Relaxed point defects in Cd2In4Li3NaS10 (P21)

Each is one defect in a periodic cell, named by the atoms that it adds and removes. Nearby atoms may have rearranged, and its site needn't be the most stable one. Unless it was free, the lattice is the bulk crystal's, which may come from another functional.

Ca in place of one In atom (CaCd8In15Li12Na4S40, charge -1), loosely relaxed in r2SCAN+rVV10:
80
Lattice="8.2423 -6.5904 0.0085 8.2423 6.5904 0.0085 -2.0275 0 17.5268" pbc="T T T"
Cd 4.138 -3.275 1.197
Cd 8.208 -3.259 1.231
S 8.199 -0.72 1.177
Cd 4.141 3.308 1.179
Cd 8.258 3.344 1.226
S 8.209 5.879 1.18
S 4.114 -0.728 1.266
S 12.355 -0.731 1.265
In 2.008 0.026 2.346
Li 6.195 0 2.347
In 10.246 0.016 2.339
S 6.205 2.405 2.322
S 6.168 -4.179 2.406
S 10.296 -4.097 2.369
Li 14.438 -0.003 2.35
S 10.319 2.488 2.419
S 1.984 -0.907 4.616
S 10.232 -0.889 4.618
S 6.326 -0.832 4.598
S 14.56 -0.836 4.585
In 6.229 3.271 4.64
In 6.273 -3.291 4.712
Li 10.317 -3.325 4.667
Li 10.304 3.265 4.725
S 4.148 2.591 5.623
S 8.288 -4.125 5.835
In 0.019 -0.016 5.82
In 8.278 0.007 5.832
S 8.266 2.481 5.816
Na 4.152 -0.054 5.902
Na 12.401 -0.032 5.91
S 12.417 2.677 5.85
Li 8.182 -3.323 8.144
S 8.255 -0.857 8.147
Li 8.209 3.266 8.137
S 8.185 5.708 8.146
In 4.176 -3.289 8.239
Ca 4.253 3.208 8.235
S 4.143 -0.826 8.474
S 12.417 -0.699 8.461
S 10.263 2.506 9.092
S 10.111 -4.202 9.155
In 1.948 -0.009 9.328
In 10.285 0.04 9.286
S 6.204 -4.104 9.396
Li 6.281 -0.049 9.431
Li 14.463 0.029 9.418
S 6.476 2.332 9.518
Na 10.3 -3.316 11.625
Na 10.282 3.212 11.641
In 6.192 -3.293 11.73
S 6.169 -0.823 11.735
S 2.034 -0.688 11.716
S 10.267 -0.606 11.692
In 6.27 3.27 11.731
S 6.193 5.764 11.709
In -0.041 0.005 12.837
Li 4.13 -0.001 12.81
In 8.196 0.027 12.85
Li 12.391 -0.037 12.809
S 4.223 -4.199 12.91
S 4.243 2.423 12.897
S 8.149 -4.121 12.958
S 8.178 2.477 13.064
S 8.295 -0.893 15.148
S 4.141 -0.801 15.114
S 12.387 -0.803 15.125
In 4.199 -3.272 15.185
Li 8.266 -3.301 15.203
S 0.053 -0.864 15.153
In 4.214 3.314 15.181
Li 8.28 3.321 15.269
S 6.244 -4.01 16.342
Cd 6.234 0.03 16.282
Cd 14.467 0.041 16.297
S 2.107 2.572 16.265
S 6.256 2.57 16.344
S 10.357 2.563 16.305
Cd 2.095 0.028 16.363
Cd 10.328 0.011 16.359

Ca in place of one In atom (CaCd8In15Li12Na4S40, charge +1), loosely relaxed in r2SCAN+rVV10:
80
Lattice="8.2423 -6.5904 0.0085 8.2423 6.5904 0.0085 -2.0275 0 17.5268" pbc="T T T"
Cd 8.028 3.055 0.842
Cd 4.015 -3.249 1.17
Cd 8.173 -3.215 1.161
S 8.133 -0.679 1.163
Cd 4.147 3.32 1.224
S 8.109 5.696 1.246
S 4.032 -0.719 1.313
S 12.258 -0.702 1.36
S 6.108 -4.088 2.342
In 1.903 0.022 2.297
S 10.238 -4.104 2.376
Li 6.134 0.044 2.366
In 10.142 0.081 2.352
Li 14.362 0.131 2.354
S 6.165 2.423 2.354
S 10.109 2.58 2.423
Ca 7.762 4.026 3.834
Li 9.92 -3.035 4.445
Li 11.014 3.482 4.485
S 1.844 -0.908 4.643
S 6.124 -0.905 4.624
S 14.538 -0.481 4.643
In 6.272 -3.377 4.691
S 10.05 -0.68 4.709
S 8.338 -3.953 5.911
In 7.988 -0.076 5.943
In -0.065 0.188 5.947
Na 4.02 0.183 5.867
S 12.518 2.472 5.919
Na 12.342 -0.223 5.962
S 5.34 2.641 5.997
S 7.408 2.422 6.155
In 4.277 -3.325 8.242
Li 8.255 -3.288 8.233
S 8.258 5.795 8.219
S 8.226 -0.872 8.262
In 4.527 3.221 8.339
Li 8.213 3.358 8.318
S 4.233 -0.866 8.357
S 12.482 -0.922 8.503
S 2.251 2.376 8.762
S 10.325 2.403 8.98
In 2.113 -0.039 9.304
In 10.317 -0.048 9.328
S 6.269 -4.155 9.442
Li 6.248 -0.073 9.496
Li 14.505 -0.011 9.494
S 6.416 2.364 9.613
Na 10.297 -3.408 11.377
Na 10.318 3.254 11.537
S 10.287 -0.712 11.695
S 2.056 -0.635 11.687
In 6.169 -3.318 11.793
S 6.149 -0.845 11.767
S 6.175 5.752 11.766
In 6.222 3.283 11.899
S 4.139 2.399 12.84
S 4.18 -4.231 12.912
S 8.211 -4.114 12.894
Li 12.365 -0.066 12.869
In -0.039 0.013 12.86
Li 4.131 -0.027 12.862
In 8.212 -0.034 12.854
S 8.246 2.432 12.965
S 8.275 -0.961 15.142
S 4.054 -0.868 15.139
In 4.056 3.29 15.123
Li 8.222 -3.368 15.177
In 4.125 -3.338 15.208
S 0.015 -0.875 15.167
S 12.309 -0.834 15.177
Li 8.312 3.315 15.167
S 6.223 2.478 16.031
Cd 6.187 -0.069 16.216
S 6.197 -4.087 16.327
Cd 14.404 -0.04 16.339
S 10.275 2.512 16.325
S 2.032 2.555 16.31
Cd 2.049 0.018 16.399
Cd 10.248 -0.037 16.427

Ca in place of one In atom (CaCd8In15Li12Na4S40, charge +3), loosely relaxed in r2SCAN+rVV10:
80
Lattice="8.2423 -6.5904 0.0085 8.2423 6.5904 0.0085 -2.0275 0 17.5268" pbc="T T T"
Cd 8.855 3.397 0.513
Cd 12.132 -3.142 1.011
S 8.044 -0.604 1.224
S 12.214 -0.644 1.235
S 8.196 5.723 1.238
Cd 4.189 -3.228 1.265
Cd 8.073 -3.155 1.266
S 4.122 -0.673 1.342
Li 14.305 0.039 2.158
In 1.999 0.108 2.282
S 10.201 -4.049 2.389
In 10.13 -0.003 2.366
S 10.24 2.524 2.427
S 6.137 -4.186 2.527
Li 6.12 0.186 2.496
S 5.818 2.825 2.64
Ca 8.102 3.907 3.666
S 14.291 -0.882 4.474
S 5.35 3.711 4.458
Li 10.029 -3.26 4.598
S 1.839 -0.913 4.591
S 10.214 -0.916 4.642
S 6.354 -0.712 4.687
In 6.334 -3.162 4.76
Li 10.621 3.124 4.947
S 8.26 -4.185 5.906
In 8.342 0.117 5.923
S 8.549 2.51 5.914
S 4.355 -3.874 6.022
Na 4.08 -0.509 5.988
In -0.074 -0.045 5.954
Na 12.247 0.081 5.991
Li 8.151 -3.239 8.206
S 8.251 -0.826 8.208
Li 8.318 3.213 8.154
S 8.162 5.671 8.237
In 4.258 -3.368 8.449
S 12.415 -0.862 8.483
S 4.161 -0.902 8.581
S 2.085 2.35 8.779
In 4.225 3.379 8.937
In 1.986 -0.09 9.343
S 10.335 2.422 9.268
In 10.242 -0.028 9.449
S 6.303 -4.192 9.525
Li 6.256 -0.09 9.487
Li 14.473 -0.03 9.536
S 6.314 2.378 9.476
Na 10.073 -3.723 11.513
S 10.259 -0.968 11.707
Na 10.379 3.476 11.717
S 6.125 -0.872 11.763
S 1.97 -0.447 11.76
S 6.152 5.668 11.769
In 6.101 -3.341 11.859
In 6.316 3.201 11.872
Li 12.306 -0.162 12.842
Li 4.143 0.018 12.849
S 4.17 2.434 12.786
In 8.216 -0.175 12.851
In -0.162 0.005 12.948
S 8.321 2.302 12.874
S 4.128 -4.315 12.958
S 8.038 -4.144 13.108
Li 8.286 3.22 15.047
S 4.056 -0.877 15.095
In 4.043 3.327 15.077
In 4.098 -3.34 15.208
S -0.04 -0.96 15.229
S 8.26 -0.978 15.183
S 12.299 -0.812 15.19
Li 8.178 -3.359 15.325
S 6.181 2.406 15.977
Cd 6.158 -0.143 16.253
Cd 10.219 0.09 16.321
Cd 14.384 0.056 16.288
S 2.049 2.471 16.255
S 6.131 -4.029 16.44
Cd 2.049 -0.074 16.369
S 10.232 2.617 16.385

Ca in place of one In atom (CaCd8In15Li12Na4S40, atomic moments summing to 0.6 μB), loosely relaxed in r2SCAN+rVV10:
80
Lattice="8.2423 -6.5904 0.0085 8.2423 6.5904 0.0085 -2.0275 0 17.5268" pbc="T T T"
S 8.175 5.898 1.111
Cd 4.129 -3.258 1.151
Cd 8.241 -3.26 1.231
S 8.215 -0.714 1.206
Cd 4.121 3.341 1.203
Cd 8.237 3.363 1.167
S 4.101 -0.709 1.31
S 12.376 -0.699 1.316
In 1.952 0.026 2.289
Li 6.209 0.077 2.325
In 10.252 0.083 2.332
S 6.162 -4.134 2.386
S 10.31 -4.097 2.436
Li 14.496 0.026 2.395
S 6.202 2.48 2.379
S 10.3 2.546 2.386
In 6.212 -3.119 4.634
S 1.631 -0.941 4.555
S 6.208 -0.651 4.602
S 10.311 -0.748 4.641
S 6.885 5.751 4.598
Li 10.307 -3.135 4.661
Li 10.299 3.213 4.73
In 6.439 3.3 4.689
S 4.238 2.822 5.73
S 8.253 -3.544 5.842
Na 12.649 -0.193 5.81
In 8.264 -0.087 5.839
Na 3.965 0.076 5.802
S 12.447 2.565 5.789
S 8.34 2.403 5.92
Ca 0.221 0.476 6.46
In 4.222 -3.372 8.152
Li 8.136 -3.117 8.189
S 8.213 -0.735 8.242
Li 8.192 3.123 8.235
In 4.14 3.232 8.165
S 4.143 -0.907 8.334
S 12.403 -0.895 8.434
S 8.183 5.482 8.605
S 1.957 2.195 8.77
S 10.357 2.441 9.163
In 10.295 0 9.34
S 6.232 -4.203 9.355
In 2.036 -0.248 9.449
Li 6.155 -0.056 9.41
S 6.095 2.373 9.403
Li 14.447 -0.101 9.552
Na 10.284 -3.503 11.385
In 6.153 -3.355 11.705
S 6.146 -0.876 11.695
S 10.273 -0.778 11.679
In 6.137 3.267 11.719
Na 10.31 3.288 11.694
S 6.137 5.74 11.814
S 2.137 -0.618 11.857
In 8.198 -0.066 12.812
S 4.211 -4.238 12.923
S 8.166 -4.134 12.875
Li 12.319 -0.073 12.857
In -0.045 -0.013 12.86
Li 4.231 0.008 12.919
S 4.152 2.418 12.895
S 8.121 2.404 12.878
S 8.302 -0.885 15.138
S 12.357 -0.811 15.143
Li 8.257 3.267 15.139
In 4.206 -3.283 15.202
Li 8.283 -3.299 15.152
S 0.061 -0.899 15.153
S 4.143 -0.813 15.177
In 4.17 3.313 15.192
Cd 14.464 0.052 16.237
S 6.273 -4.002 16.328
Cd 6.248 0.022 16.307
S 2.083 2.569 16.301
S 6.245 2.564 16.295
S 10.331 2.566 16.265
Cd 2.077 0.024 16.393
Cd 10.326 0.018 16.398

Ca in place of one In atom (CaCd8In15Li12Na4S40, charge +2, atomic moments summing to 0.6 μB), loosely relaxed in r2SCAN+rVV10:
80
Lattice="8.2423 -6.5904 0.0085 8.2423 6.5904 0.0085 -2.0275 0 17.5268" pbc="T T T"
Cd 8.382 3.233 0.789
Cd 12.038 -3.216 0.929
Cd 8.029 -3.245 1.245
S 8.101 -0.699 1.193
Cd 4.056 -3.293 1.261
S 4.028 -0.749 1.3
S 12.272 -0.732 1.296
S 8.064 5.707 1.286
S 5.918 2.473 2.177
S 10.162 -4.129 2.335
In 1.916 0.007 2.308
Li 6.105 -0.061 2.37
In 10.158 -0.046 2.379
S 6.066 -4.15 2.529
Li 14.29 0.023 2.512
S 10.138 2.476 2.452
Ca 7.88 3.889 3.871
S 5.368 2.75 4.102
Li 10.281 -3.303 4.546
S 1.808 -0.931 4.606
S 10.282 -0.937 4.657
S 6.417 -0.679 4.655
In 6.437 -3.142 4.753
S 14.436 -0.773 4.773
Li 10.634 3.161 4.85
S 8.416 -4.027 5.896
Na 4.098 -0.629 5.922
In -0.114 0.118 5.918
In 8.403 0.109 5.919
S 4.388 -3.741 5.994
Na 12.315 0.179 5.958
S 8.696 2.481 6.014
Li 8.221 -3.179 8.189
S 8.273 -0.775 8.238
Li 8.366 3.352 8.173
S 8.246 5.808 8.232
In 4.27 -3.277 8.421
S 12.432 -0.746 8.491
S 4.209 -0.805 8.561
S 2.145 2.447 8.843
In 4.276 3.494 8.923
S 10.372 2.522 9.314
In 2.04 -0.007 9.352
In 10.257 0.07 9.443
S 6.322 -4.116 9.488
Li 6.288 -0.005 9.482
Li 14.533 0.042 9.502
S 6.359 2.472 9.467
Na 10.101 -3.593 11.533
S 10.266 -0.861 11.714
S 6.158 5.725 11.745
In 6.101 -3.29 11.822
S 6.137 -0.818 11.757
S 1.993 -0.412 11.77
Na 10.338 3.514 11.777
In 6.326 3.261 11.868
Li 12.324 -0.113 12.838
S 4.188 2.448 12.759
S 4.138 -4.278 12.925
In 8.217 -0.118 12.87
In -0.15 0.045 12.938
Li 4.15 0.03 12.862
S 8.281 2.36 12.963
S 8.039 -4.1 13.062
S 4.032 -0.905 15.097
In 4.015 3.308 15.056
In 4.084 -3.374 15.208
S -0.081 -0.956 15.197
S 8.248 -0.962 15.187
S 12.275 -0.83 15.162
Li 8.22 3.224 15.174
Li 8.108 -3.344 15.281
S 1.978 2.445 16.145
S 6.106 2.415 16.071
Cd 6.13 -0.139 16.244
S 6.113 -4.094 16.411
Cd 2.006 -0.097 16.356
Cd 10.231 0.027 16.393
Cd 14.343 -0.032 16.362
S 10.229 2.556 16.373
